Relaxed surfaces of GeTa2O6 (Cc)

Miller indices refer to the conventional cell with roughly a = 16.9 Å, b = 4.9 Å, c = 5.5 Å, beta = 90.5°. A slab's termination, or an adsorbate's site, needn't be the most stable one. Unless it was free, the lattice is the bulk crystal's, which may come from another functional.

A (100) slab (4 Ge, 24 O and 8 Ta atoms), relaxed in r2SCAN with the first 18 atoms held:
36
Lattice="4.8558 0 0 0 5.5471 0 0 0 31.8005" pbc="T T F"
O 2.117 2.021 12.078
O 2.739 4.794 12.078
Ta 1.235 0.297 12.974
Ta 3.621 3.07 12.974
O 4.642 1.553 13.369
O 0.214 4.327 13.369
O 2.061 0.553 14.607
O 2.795 3.326 14.607
Ge 3.357 0.106 15.9
Ge 1.499 2.88 15.9
O 2.804 1.765 16.945
O 2.051 4.538 16.945
O 0.205 0.856 18.178
O 4.651 3.629 18.178
Ta 3.629 2.167 18.667
Ta 1.226 4.941 18.667
O 2.733 0.379 19.455
O 2.123 3.152 19.455
Ge 3.693 3 7.812
O 4.461 4.542 8.531
O 0.129 1.951 8.625
O 2.37 3.463 9.605
O 2.53 0.767 9.69
Ta 1.156 2.102 10.164
Ta 3.683 4.932 10.173
O 0.286 0.399 11.044
O 4.597 3.188 11.076
O 0.258 4.743 20.521
O 4.571 1.985 20.554
Ta 3.681 0.274 21.397
Ta 1.188 3.002 21.388
O 2.304 1.593 21.874
O 2.511 4.436 21.932
O 4.68 0.419 22.967
O 0.406 3.383 23.036
Ge 1.096 4.93 23.789

A (100) slab (4 Ge, 24 O and 8 Ta atoms), relaxed in r2SCAN with the first 16 atoms held:
36
Lattice="4.8558 0 0 0 5.5471 0 0 0 30.7275" pbc="T T F"
O 2.804 1.765 12.317
O 2.051 4.538 12.317
O 0.205 0.856 13.55
O 4.651 3.629 13.55
Ta 3.629 2.167 14.039
Ta 1.226 4.941 14.039
O 2.733 0.379 14.827
O 2.123 3.152 14.827
O 4.545 2.017 15.9
O 0.311 4.79 15.9
Ta 3.663 0.293 16.796
Ta 1.193 3.066 16.796
O 2.214 1.549 17.191
O 2.642 4.323 17.191
O 4.489 0.548 18.43
O 0.367 3.322 18.43
O 2.345 2.002 7.458
O 2.511 4.776 7.458
Ta 1.357 0.532 8.281
Ta 3.499 3.305 8.281
O 4.786 1.852 8.394
O 0.069 4.626 8.394
O 1.987 0.648 10.042
O 2.868 3.421 10.042
Ge 1.529 2.754 11.18
Ge 3.327 5.527 11.18
Ge 3.918 2.773 19.633
Ge 0.938 5.546 19.633
O 0.413 1.745 20.725
O 4.442 4.518 20.725
O 2.496 0.577 22.376
O 2.36 3.351 22.376
Ta 1.071 1.892 22.487
Ta 3.785 4.666 22.487
O 0.085 0.42 23.31
O 4.771 3.194 23.31
